Relaxed structures: Fm-3m Au(100) on Pm-3m KHgF3(100)

5 cells of Au(100) on 2 of KHgF3(100), with [031] along [011]; the film is strained by −1.9% and −1.9% in the plane and +2.9% along its normal. The learned potential PET-MAD placed the film on the substrate, for up to three pairs of terminations. DFT then relaxed up to 6 Å on each side of the interface, with the rest of the substrate held and the rest of the film rigid, and the same atoms of each slab alone.

The interface (Au30F30Hg10K10), relaxed in r2SCAN+rVV10:
80
Lattice="4.5102 4.5102 0 -4.5102 4.5102 0 0 0 46.08" pbc="T T F"
F -2.383 2.967 6.845
F 2.127 2.967 6.845
K -0.119 4.198 7.206
K -0.118 8.708 7.206
F -0.188 1.912 8.601
F -0.188 6.422 8.601
Hg 2.063 2.162 8.919
Hg 2.063 6.672 8.919
F -2.755 4.448 9.446
F 1.755 4.448 9.446
F -1.782 2.24 11.091
F -1.782 6.75 11.091
K -0.283 4.516 11.25
K 4.227 4.516 11.25
Hg -2.255 2.255 13.318
F 0 2.255 13.318
Hg 2.255 2.255 13.318
F -2.255 4.51 13.318
F 2.255 4.51 13.318
F 0 6.765 13.318
K 0 0 15.573
F -2.255 2.255 15.573
F 2.255 2.255 15.573
K 0 4.51 15.573
Hg -2.255 2.255 17.828
F 0 2.255 17.828
Hg 2.255 2.255 17.828
F -2.255 4.51 17.828
F 2.255 4.51 17.828
F 0 6.765 17.828
K 0 0 20.083
F -2.255 2.255 20.083
F 2.255 2.255 20.083
K 0 4.51 20.083
Hg -2.255 2.255 22.338
F 0 2.255 22.338
Hg 2.255 2.255 22.338
F -2.255 4.51 22.338
F 2.255 4.51 22.338
F 0 6.765 22.338
K -4.32 4.488 24.19
K 0.021 4.719 24.206
F -2.062 6.166 24.562
F 1.639 6.918 24.606
F -0.151 2.374 25.293
F 2.391 4.373 25.402
Hg 1.789 2.479 26.49
Hg 2.568 6.331 26.538
F -3.857 4.23 26.89
F -0.427 5.224 26.867
Au 3.599 4.218 28.547
Au 0.035 2.417 28.627
Au 1.005 5.107 28.596
Au -2.614 3.344 28.697
Au -1.746 6.028 28.775
Au 1.866 3.354 30.723
Au 2.755 6.046 30.707
Au -0.826 4.256 30.773
Au -3.568 5.119 30.759
Au 0.062 6.96 30.757
Au 0.057 2.442 32.833
Au 3.661 4.261 32.843
Au -2.643 3.343 32.869
Au 0.963 5.148 32.85
Au -1.751 6.066 32.867
Au 1.859 3.35 34.953
Au -0.847 4.252 34.953
Au -3.554 5.154 34.953
Au 2.761 6.056 34.953
Au 0.055 6.958 34.953
Au 0.051 2.441 37.083
Au -2.655 3.343 37.083
Au 3.659 4.245 37.083
Au 0.953 5.147 37.083
Au -1.753 6.049 37.083
Au 1.857 3.343 39.2
Au -0.849 4.245 39.2
Au -3.555 5.147 39.2
Au 2.759 6.049 39.2
Au 0.053 6.951 39.2

The strained slab of Fm-3m Au(100) alone (Au30), relaxed in r2SCAN+rVV10:
30
Lattice="4.5102 4.5102 0 -4.5102 4.5102 0 0 0 24" pbc="T T F"
Au 0.062 2.457 6.785
Au -2.644 3.359 6.785
Au 3.67 4.261 6.785
Au 0.964 5.163 6.785
Au -1.742 6.066 6.785
Au 1.865 3.36 8.862
Au -0.841 4.262 8.862
Au -3.547 5.164 8.862
Au 2.767 6.066 8.862
Au 0.061 6.968 8.862
Au 0.061 2.459 10.962
Au -2.645 3.362 10.962
Au 3.669 4.264 10.962
Au 0.963 5.166 10.962
Au -1.743 6.068 10.962
Au 1.866 3.362 13.057
Au -0.84 4.264 13.057
Au -3.546 5.166 13.057
Au 2.768 6.068 13.057
Au 0.062 6.97 13.057
Au 0.058 2.453 15.188
Au -2.648 3.355 15.188
Au 3.667 4.257 15.188
Au 0.96 5.159 15.188
Au -1.746 6.061 15.188
Au 1.864 3.355 17.305
Au -0.842 4.257 17.305
Au -3.548 5.159 17.305
Au 2.766 6.061 17.305
Au 0.06 6.963 17.305

The interface (Au30F30Hg10K10), relaxed in r2SCAN+rVV10:
80
Lattice="4.5102 4.5102 0 -4.5102 4.5102 0 0 0 48" pbc="T T F"
Hg 2.244 2.246 7.415
Hg 2.244 6.756 7.415
F -0.011 2.241 7.546
F -2.27 4.5 7.522
F 2.241 4.5 7.522
F -0.011 6.752 7.546
K -0.006 4.496 9.568
K -0.006 9.007 9.568
F -2.257 6.761 9.694
F 2.253 6.761 9.694
Hg -2.255 2.255 11.938
F 0 2.255 11.938
Hg 2.255 2.255 11.938
F -2.255 4.51 11.938
F 2.255 4.51 11.938
F 0 6.765 11.938
K 0 0 14.193
F -2.255 2.255 14.193
F 2.255 2.255 14.193
K 0 4.51 14.193
Hg -2.255 2.255 16.448
F 0 2.255 16.448
Hg 2.255 2.255 16.448
F -2.255 4.51 16.448
F 2.255 4.51 16.448
F 0 6.765 16.448
K 0 0 18.703
F -2.255 2.255 18.703
F 2.255 2.255 18.703
K 0 4.51 18.703
Hg -2.255 2.255 20.959
F 0 2.255 20.959
Hg 2.255 2.255 20.959
F -2.255 4.51 20.959
F 2.255 4.51 20.959
F 0 6.765 20.959
K 0.068 0.189 22.936
K 0.188 4.59 22.962
F 1.695 2.405 23.18
F 2.402 6.22 23.183
F -0.035 7.253 24.744
F -1.782 4.494 24.75
Hg -2.252 6.706 25.317
Hg 2.178 6.793 25.324
F -0.016 1.984 25.675
F 1.944 4.519 25.664
K -0.25 4.335 27.002
K -0.191 8.791 26.95
F -2.493 3.009 27.417
F -1.574 6.54 27.42
Au -1.615 6.204 29.94
Au 0.184 2.574 30.011
Au -2.536 3.466 29.952
Au 1.093 5.263 30.025
Au 3.777 4.414 30.09
Au -0.736 4.398 32.05
Au -1.628 1.704 32.11
Au 1.979 3.47 32.105
Au -3.4 5.279 32.069
Au 0.179 7.086 32.073
Au 0.18 2.586 34.181
Au -2.529 3.488 34.189
Au 3.794 4.394 34.184
Au 1.075 5.286 34.185
Au -1.62 6.192 34.188
Au -1.625 1.683 36.283
Au 1.983 3.487 36.283
Au -0.723 4.389 36.283
Au -3.429 5.291 36.283
Au 0.179 7.095 36.283
Au 0.175 2.578 38.413
Au -2.531 3.48 38.413
Au 3.784 4.382 38.413
Au 1.078 5.284 38.413
Au -1.629 6.186 38.413
Au -1.627 1.676 40.53
Au 1.981 3.48 40.53
Au -0.725 4.382 40.53
Au -3.431 5.284 40.53
Au 0.177 7.088 40.53
